Relaxed structures from a DFT study of a Si dangling bond (backed by three Si) near the interface of Al2O3/SiO2 on Si(001)

They can include metastable forms and reference structures, such as a clean host or a free molecule. Learned potentials proposed many of the starting structures, and made any amorphous part.

A periodic cell (Al84H7O238Si236, net moment 1 μB), relaxed in HSE06:
565
Lattice="10.8885 10.8885 0 -10.8885 10.8885 0 -0.3053 0.1939 35.7492" pbc="T T T"
Si -3.797 7.08 0.099
Si -3.797 17.968 0.099
Si 1.056 6.565 0.289
Si 1.057 17.453 0.289
Si -1.64 9.367 0.415
Si 9.248 9.367 0.415
Si -4.273 12.026 0.44
Si 6.615 12.026 0.44
Si -1.051 4.275 0.537
Si -1.05 15.163 0.537
Si -6.566 9.945 0.565
Si 4.322 9.945 0.566
Si -8.884 12.678 0.632
Si 2.004 12.678 0.633
Si -7.279 14.445 0.553
Si 3.61 14.444 0.552
Si -5.405 8.156 1.543
Si 5.483 8.156 1.543
Si 2.69 5.436 1.619
Si -2.717 5.523 1.612
Si 2.691 16.323 1.618
Si -2.717 16.411 1.612
Si 0.003 8.203 1.654
Si -5.443 13.607 1.747
Si 5.446 13.607 1.747
Si 0.003 19.092 1.653
Si 0.156 2.721 1.772
Si -2.737 10.89 1.789
Si 8.151 10.891 1.789
Si 0.156 13.609 1.772
Si -8.018 11.027 2.025
Si 2.87 11.027 2.025
Si -6.778 6.811 2.931
Si 4.11 6.811 2.931
Si -1.298 1.374 3.049
Si -4.055 4.147 2.997
Si -1.298 12.262 3.049
Si -4.056 15.036 2.997
Si 1.413 4.143 3.145
Si -1.355 6.849 3.052
Si -9.51 9.547 3.062
Si -4.099 9.492 3.076
Si 1.379 9.547 3.062
Si 6.789 9.492 3.076
Si 1.414 15.032 3.145
Si -1.356 17.738 3.051
Si -6.656 12.342 3.321
Si 4.233 12.342 3.321
Si -2.674 2.769 4.37
Si -5.426 5.488 4.371
Si -0.003 5.482 4.44
Si -8.117 8.165 4.368
Si -2.7 8.192 4.436
Si 2.771 8.165 4.369
Si -10.86 10.908 4.435
Si 0.028 10.908 4.435
Si -2.675 13.657 4.369
Si -5.426 16.377 4.371
Si -0.003 16.37 4.439
Si -2.699 19.081 4.436
Si -5.357 10.859 4.529
Si 5.532 10.859 4.529
Si -8.106 13.709 4.531
Si 2.783 13.709 4.531
Si -1.344 4.103 5.793
Si -4.067 6.829 5.769
Si 1.402 6.831 5.761
Si -6.784 9.517 5.803
Si 4.105 9.518 5.803
Si -1.335 9.558 5.793
Si -9.495 12.286 5.792
Si -3.982 12.277 5.787
Si 1.393 12.286 5.792
Si 6.906 12.277 5.787
Si -1.344 14.992 5.791
Si -6.741 15.059 5.834
Si 4.149 15.059 5.834
Si -4.067 17.718 5.769
Si 1.402 17.719 5.76
Si -1.335 20.447 5.792
Si -2.705 5.477 7.138
Si 0.046 8.193 7.123
Si -8.138 10.912 7.137
Si 2.751 10.913 7.137
Si -5.373 13.637 7.123
Si 5.517 13.638 7.123
Si -2.705 16.365 7.136
Si 0.046 19.081 7.121
Si 0.037 2.752 7.162
Si 2.753 5.503 7.169
Si -5.41 8.175 7.166
Si 5.479 8.176 7.165
Si -2.66 10.926 7.173
Si 8.229 10.927 7.173
Si 0.037 13.641 7.16
Si 2.753 16.392 7.167
Si -1.301 1.381 8.531
Si -4.056 4.122 8.498
Si 1.402 4.125 8.527
Si -6.786 6.846 8.536
Si -1.316 6.835 8.488
Si 4.103 6.847 8.536
Si -9.487 9.542 8.488
Si 1.401 9.543 8.489
Si -4.036 9.553 8.515
Si 6.852 9.554 8.514
Si -6.751 12.28 8.47
Si -1.301 12.269 8.529
Si 4.138 12.28 8.469
Si -4.057 15.01 8.496
Si 1.402 15.013 8.524
Si -1.316 17.723 8.485
Si -2.672 2.782 9.829
Si -2.674 13.669 9.825
Si -5.439 5.46 9.866
Si 0.041 5.507 9.887
Si -8.145 8.208 9.889
Si -2.655 8.192 9.877
Si 2.745 8.209 9.889
Si -10.831 10.874 9.861
Si -5.438 10.898 9.851
Si 0.057 10.876 9.861
Si 5.452 10.899 9.851
Si -8.08 13.651 9.853
Si 2.809 13.652 9.851
Si -5.438 16.349 9.866
Si 0.041 16.396 9.883
Si -2.654 19.08 9.873
Si -9.424 12.231 11.143
Si 1.465 12.233 11.143
Si -4.066 12.309 11.118
Si 6.823 12.31 11.12
Si -1.33 4.133 11.213
Si -4.065 6.824 11.184
Si -1.332 15.021 11.204
Si -4.064 17.714 11.182
Si 1.398 6.872 11.284
Si -6.788 9.541 11.259
Si -1.257 9.51 11.269
Si 4.101 9.542 11.26
Si -6.784 15.032 11.288
Si 4.102 15.033 11.287
Si 1.396 17.759 11.285
Si -1.257 20.394 11.267
Si 0.128 2.739 12.423
Si -2.68 10.972 12.417
Si 8.208 10.966 12.413
Si 0.127 13.63 12.416
Si -2.735 5.48 12.569
Si -5.417 8.142 12.582
Si 5.473 8.143 12.582
Si -8.153 10.907 12.615
Si 2.736 10.908 12.616
Si -5.367 13.635 12.553
Si 5.519 13.637 12.552
Si -2.736 16.371 12.56
Si 2.73 5.527 12.686
Si 2.727 16.412 12.687
Si 0.093 8.181 12.764
Si 0.088 19.064 12.765
Si -1.278 1.426 13.699
Si -4.025 9.624 13.745
Si 6.866 9.622 13.748
Si -1.279 12.327 13.701
Si 1.3 4.09 13.933
Si -6.765 12.305 13.873
Si 4.124 12.306 13.875
Si 1.293 14.973 13.932
Si -4.027 4.078 13.966
Si -1.381 6.74 14.012
Si -4.018 14.965 13.963
Si -1.385 17.616 14.014
Si -6.727 6.831 14.1
Si 4.165 6.832 14.1
Si -9.429 9.623 14.166
Si 1.461 9.626 14.17
Si -2.233 3.042 15.072
Si -0.575 4.836 15.15
Si -2.502 8.513 15.092
Si -5.481 10.814 15.109
Si 5.409 10.814 15.109
Si -2.219 13.946 15.084
Si -2.501 19.393 15.093
Si -0.322 10.831 15.225
Si 10.565 10.823 15.226
Si -7.962 13.842 15.177
Si 2.922 13.841 15.177
Si -0.548 15.745 15.209
Si -5.632 15.993 15.342
Si 5.249 15.995 15.347
Si -7.693 8.55 15.43
Si 3.199 8.549 15.433
O -1.279 9.529 15.377
O -1.275 20.406 15.382
O -6.503 9.637 15.601
O 4.387 9.638 15.602
O -6.856 14.957 15.601
O 4.023 14.959 15.603
H -4.833 11.42 16.297
H 6.057 11.42 16.298
O -2.593 13.115 16.468
O 8.295 13.112 16.465
O -3.167 8.34 16.581
O 7.72 8.335 16.582
O -8.551 13.256 16.582
O 2.333 13.256 16.582
H -0.158 16.061 16.611
O -0.452 0.657 16.694
O -0.45 11.55 16.695
O -5.082 16.253 16.849
O -5.092 5.366 16.854
O -7.977 8.183 17.018
O 2.921 8.178 17.022
Si -1.699 12.227 17.504
Si 9.189 12.226 17.502
Si -2.802 7.826 18.042
Si -2.801 18.713 18.044
O -3.007 6.246 18.06
O -3.002 17.132 18.064
O -7.053 10.409 18.237
O 3.834 10.407 18.238
Si -8.308 13.271 18.168
Si 2.58 13.269 18.168
Si -4.383 5.422 18.292
O -2.567 11.173 18.348
O 8.32 11.172 18.346
Si -4.381 16.309 18.29
Si -7.636 8.908 18.422
Si 3.256 8.905 18.426
O -1.073 2.434 18.513
O -6.739 12.898 18.541
O 4.149 12.896 18.538
O -1.071 13.324 18.515
O -1.311 8.062 18.625
O -1.31 18.951 18.625
O 2.309 3.835 18.851
O -9.258 12.183 18.882
O 1.63 12.182 18.883
O 2.31 14.722 18.851
O -3.951 4.021 18.972
O -3.951 14.909 18.972
O -3.804 8.655 19.134
O 7.086 8.653 19.137
O -9.047 9.04 19.231
O 1.842 9.032 19.231
Si -6.56 11.492 19.311
Si 4.329 11.491 19.31
O -5.204 6.158 19.425
O 5.682 6.157 19.418
O -6.685 8.255 19.498
O 4.207 8.261 19.508
Al -3.284 10.363 19.686
Al 7.605 10.363 19.686
O -5.054 11.127 19.888
O 5.835 11.127 19.887
Al -5.156 7.742 20.049
Si -0.941 2.717 20.069
Al 5.736 7.737 20.052
Si -0.939 13.607 20.071
O 0.099 3.913 20.283
Si 1.713 4.033 20.349
Si -1.213 8.024 20.253
O 0.101 14.803 20.285
Si 1.716 14.921 20.35
Si -1.21 18.913 20.253
Si -3.818 3.801 20.569
O -1.716 9.55 20.618
O 9.174 9.551 20.618
Al -9.35 11.913 20.576
Al 1.539 11.913 20.577
Si -3.818 14.689 20.569
O -7.4 11.592 20.745
O 3.49 11.593 20.744
O -0.344 1.331 20.817
O -2.35 3.093 20.75
Si 1.56 8.776 20.771
O -0.343 12.22 20.819
O -2.349 13.983 20.751
Si 1.562 19.666 20.771
O -1.967 6.803 20.898
O 0.259 7.889 20.864
O -1.965 17.693 20.899
O 0.262 18.776 20.861
O 2.154 5.417 20.956
O -4.982 13.703 21.041
O 5.905 13.703 21.04
O 2.159 16.305 20.956
O 2.144 2.668 21.243
O 2.145 13.557 21.243
O -3.091 11.355 21.289
O 7.797 11.353 21.288
Al -4.65 12.069 21.413
Al 6.239 12.069 21.412
O -9.505 10.271 21.492
O 1.385 10.27 21.49
O -3.731 5.04 21.641
Al -1.404 10.978 21.645
Al 9.485 10.979 21.644
O -3.732 15.931 21.638
O -4.855 8.033 21.727
O 6.038 8.015 21.733
O 2.528 8.151 21.927
O 2.531 19.041 21.925
Al -2.085 5.625 22.157
Al 2.854 6.385 22.175
Al -7.343 12.81 22.233
Al 3.547 12.81 22.233
Al -2.087 16.515 22.158
Al 2.857 17.274 22.175
O 4.475 5.826 22.514
O 4.478 16.716 22.516
O -5.746 12.038 22.785
O 5.145 12.038 22.785
O -1.03 4.524 22.899
O -1.032 15.413 22.9
Al -4.625 5.938 23.062
Al -8.543 9.925 23.059
Al 2.346 9.924 23.058
Al -4.628 16.832 23.057
Al -5.323 8.633 23.244
Al 5.567 8.631 23.245
O -0.894 10.881 23.25
O 9.993 10.883 23.25
O -8.296 11.71 23.377
O 2.593 11.71 23.376
O -6.852 9.536 23.542
O 4.039 9.536 23.534
O -7.537 14.048 23.546
O 3.352 14.047 23.546
O -2.825 6.433 23.556
O -2.826 17.324 23.555
O 2.327 5.83 23.782
O 2.328 16.719 23.781
Al 4.006 4.763 23.932
Al 4.005 15.651 23.933
O -4.496 9.996 24.096
O 6.394 9.994 24.095
O -5.015 15.424 24.072
O 5.873 15.42 24.075
Al -5.965 10.999 24.168
Al 4.924 10.998 24.167
O 0.499 2.466 24.253
O -5.084 7.274 24.287
O 5.801 7.273 24.289
O 0.5 13.354 24.252
Al -0.773 3.743 24.382
Al -0.773 14.631 24.381
Al -0.707 1.159 24.487
O -0.149 7.53 24.471
Al -0.706 12.047 24.486
Al -8.686 13.076 24.52
Al 2.202 13.075 24.519
O -0.149 18.417 24.471
O -9.225 9.423 24.616
O 1.665 9.423 24.615
Al 1.036 6.282 24.846
Al -1.881 7.205 24.796
Al 1.037 17.17 24.846
Al -1.881 18.093 24.796
O -1.928 2.365 24.908
O -1.927 13.252 24.907
O -2.052 8.944 25.03
O -2.051 19.833 25.031
Al -0.139 9.265 25.233
Al -0.138 20.153 25.234
O -0.061 4.972 25.425
O -0.06 15.86 25.425
Al -3.56 9.627 25.547
Al 7.328 9.626 25.548
O 4.095 4.714 25.71
Al -7.746 9.392 25.673
Al 3.14 9.392 25.676
O -11.003 11.045 25.732
O -6.73 10.954 25.75
O -0.113 11.045 25.731
O 4.158 10.952 25.748
O 4.094 15.603 25.71
Al -4.959 15.14 25.806
Al 5.927 15.138 25.81
O -7.125 7.771 25.923
O 3.762 7.772 25.925
Al -5.483 7.202 26.012
Al 5.404 7.201 26.014
O -5.108 13.205 25.984
O 5.78 13.204 25.985
Al -3.253 13.021 26.221
Al 7.635 13.02 26.221
O -8.223 13.07 26.223
O 2.665 13.068 26.223
O -3.185 11.128 26.319
O 7.703 11.127 26.319
O -3.284 3.929 26.389
O -3.282 14.818 26.386
O 1.493 6.556 26.533
O -2.037 6.75 26.52
O 1.495 17.443 26.532
O -2.037 17.638 26.52
O -4.645 8.67 26.628
O 6.243 8.669 26.629
O -4.601 5.853 26.72
O -4.601 16.741 26.72
Al -6.564 12.605 26.83
Al 4.323 12.604 26.829
O -0.151 9.069 27.041
O -0.15 19.957 27.042
Al 0.278 5.354 27.209
Al 0.278 16.242 27.209
Al 3.325 4.696 27.255
Al -2.907 5.388 27.324
O -8.39 9.212 27.329
O 2.496 9.213 27.332
Al 3.323 15.585 27.255
Al -2.906 16.276 27.323
Al 2.635 7.448 27.545
Al -10.714 10.992 27.47
Al 0.175 10.992 27.47
Al 2.636 18.336 27.544
O 1.645 4.224 27.562
O 1.644 15.112 27.563
O -0.059 2.069 27.707
Al -1.289 7.933 27.728
O -0.059 12.958 27.707
Al -1.288 18.821 27.728
O -1.235 4.519 27.825
O -1.235 15.407 27.824
Al 1.662 2.417 27.877
Al 1.662 13.305 27.878
O 3.903 6.204 27.966
O -2.775 12.796 27.963
O 8.113 12.795 27.964
O -6.711 14.205 28
O 4.178 14.205 27.998
O 3.903 17.091 27.966
Al -2.76 10.965 28.067
Al 8.129 10.965 28.067
O -9.12 11.468 28.071
O 1.768 11.469 28.072
O -2.702 8.91 28.24
O 8.187 8.909 28.24
Al -1.42 2.865 28.436
Al -4.481 8.763 28.433
Al 6.407 8.763 28.434
O -6.525 11.593 28.409
O 4.363 11.593 28.409
Al -1.419 13.753 28.436
O -0.319 6.624 28.487
Al -7.854 10.358 28.5
Al 3.034 10.358 28.502
O -0.319 17.512 28.487
O -1.103 10.845 28.717
O 9.786 10.845 28.717
O -6.245 9.03 28.886
O 4.643 9.03 28.887
O -4.216 10.718 29
O 6.672 10.717 29
O -2.803 5.757 29.336
O -2.803 16.646 29.336
O -4.844 7.138 29.427
O 6.045 7.138 29.428
O 2.321 7.241 29.415
O 2.321 18.129 29.415
O 2.259 2.729 29.681
Al -0.984 5.304 29.663
Al -6.753 6.724 29.689
Al 4.136 6.725 29.689
Si -5.418 11.586 29.709
Si 5.471 11.586 29.709
O 2.26 13.618 29.682
Al -0.984 16.192 29.663
Al -6.853 14.152 29.773
Al 4.037 14.152 29.771
O -1.523 3.557 30.056
O -1.523 14.445 30.055
O 0.809 4.844 30.237
O -8.048 9.882 30.209
O 2.84 9.883 30.211
O -5.531 13.091 30.223
O 5.358 13.091 30.221
O 0.809 15.732 30.239
O 4.112 5.016 30.434
Si -0.928 10.755 30.364
Si 9.961 10.756 30.364
O 4.11 15.903 30.436
Si -3.771 6.475 30.465
Si -6.565 9.236 30.514
Si 4.323 9.237 30.515
Si -3.771 17.364 30.465
Al 1.234 6.699 30.733
O -1.199 9.219 30.718
O -10.316 11.065 30.7
O 0.572 11.065 30.701
Al 1.234 17.588 30.733
O -1.2 20.109 30.72
Si 1.386 3.446 30.935
O -5.736 10.553 30.943
O 5.153 10.554 30.943
O -1.946 11.816 30.93
O 8.943 11.818 30.93
Si 1.386 14.334 30.937
O -0.62 6.64 30.995
O -0.62 17.53 30.994
O -6.545 7.814 31.174
O 4.343 7.815 31.174
O -3.019 7.641 31.284
O -3.019 18.53 31.284
Al -1.445 2.508 31.481
Al -9.18 10.126 31.522
Al 1.709 10.126 31.523
Al -1.446 13.396 31.48
Si -1.472 7.909 31.582
Si -1.472 18.798 31.582
O 0.272 2.689 31.747
O -4.304 5.603 31.727
O 0.27 13.576 31.747
O -4.303 16.491 31.727
O 2.713 3.611 31.92
O 2.71 14.5 31.926
Si 3.387 5.087 31.987
O 2.242 6.151 32.029
O 1.196 8.445 31.954
Si 3.385 15.976 31.989
O 2.242 17.041 32.029
O 1.196 19.334 31.954
O -2.568 2.866 32.685
O -8.287 10.942 32.731
O 2.602 10.942 32.731
O -2.568 13.753 32.685
O 4.465 5.316 33.128
O -1.057 8.053 33.139
O 4.465 16.205 33.129
O -1.057 18.94 33.139
Si -4.837 5.553 33.294
Si -4.836 16.441 33.294
Si 0.514 8.37 33.466
Si 0.515 19.258 33.466
O -4.264 4.274 34.048
O 0.641 9.886 34.004
O -4.263 15.163 34.049
O 0.642 20.774 34.005
Si -3.147 3.114 34.117
Si -3.146 14.002 34.117
Si -8.878 10.775 34.198
Si 2.01 10.775 34.198
O -4.564 6.783 34.33
O -4.564 17.672 34.329
O 1.136 18.247 34.55
O 1.136 7.359 34.55
O -3.868 12.738 34.822
O 7.02 12.738 34.821
O -9.315 12.163 34.893
O 1.573 12.163 34.894
H -7.242 14.866 34.882
H 3.649 14.863 34.881
H -1.422 10.302 35.003
H 9.465 10.302 35.002
O -1.938 3.61 35.056
O -7.875 9.836 35.065
O 3.013 9.836 35.066
O -1.936 14.498 35.056
O -3.006 8.445 35.578
O 7.881 8.445 35.579
O -0.34 5.598 35.679
O -5.717 11.141 35.726
O 5.17 11.141 35.726
O -0.339 16.485 35.679
